Computed properties of LaZnN (P42/mmc)

LaZnN was derived from LaNiN (P42/mmc; itself a constructed crystal) by replacing Ni by Zn.

How was it computed?
Structure relaxed by r2SCAN in our DFT code. Relaxed separately: PBEsol (our DFT code).

Computing times, on virtual CPUs of a shared AMD EPYC server
Method | k-points | One run
r2SCAN (our DFT code) | 10×10×5 | 36 s on 1 CPU
PBEsol (our DFT code) | 10×10×5 | 23 s on 1 CPU
rSCAN (VASP) | 10×10×5 | not given
HSE06 (our DFT code) | 8×8×4 | 65 s on 2 CPUs
One run is the wall time to compute the 6-atom cell from scratch, at fixed geometry with those k-points, plus any analysis of its bands, orbitals and charges, which differs between methods.

A machine-learned potential finds that this structure, once disturbed, distorts and gains at least 77 meV per atom. The plasma energy is the unscreened one, from the bands' slopes on the Fermi surface, which was sampled on a fine grid of its own, and not on the k-mesh. It is not the plasmon's energy, which is shifted by transitions between bands. Among metals that have been measured, Drude fits to optical data mostly come within 10% of such values for simple and noble metals. They are up to about 40% lower for transition metals and their compounds, and lower still for strongly correlated ones. The mean over directions is a root mean square, and can be far from the value in any one direction: here the values in the basal plane and along c differ by a factor of up to 1.6. The product ρλ of resistivity and mean free path follows from the Fermi surface alone, which was sampled on a fine grid of its own, and not on the k-mesh. It assumes one mean free path λ for all electrons, and gives neither ρ nor λ by itself. The smaller it is, the less resistivity a thin film's or wire's surfaces add. As a guide to real films it is rough: among metals that have been measured, fits to resistivity against thickness match it for some, and are larger for most, at times tenfold. The mean over directions is a harmonic one, and can be far from the value in any one direction: here the values in the basal plane and along c differ by a factor of up to 2.1.

What does the calculation predict?
Formation energy (eV/atom): r2SCAN gives −0.640, PBEsol gives −0.589
Volume per atom (Å³): r2SCAN gives 18.24, PBEsol gives 17.67
Drude plasma energy (mean over directions), in eV: r2SCAN gives 4.20, PBEsol gives 4.13
Resistivity times mean free path, ρλ (mean over directions), in 10⁻¹⁶ Ω m²: r2SCAN gives 14.8, PBEsol gives 14.1

It has no band gap in r2SCAN. It has none in HSE06 either.

What is known of its stability?
At 0 K, PBEsol finds it unstable, with imaginary vibration at the zone centre (down to 145i cm⁻¹).

Where are the atoms?
The crystal is tetragonal, P42/mmc (No. 131), with a = 3.918 Å, c = 7.130 Å. Its sites are N 2c (0, 1/2, 0); Zn 2b (1/2, 1/2, 0); La 2e (0, 0, 1/4).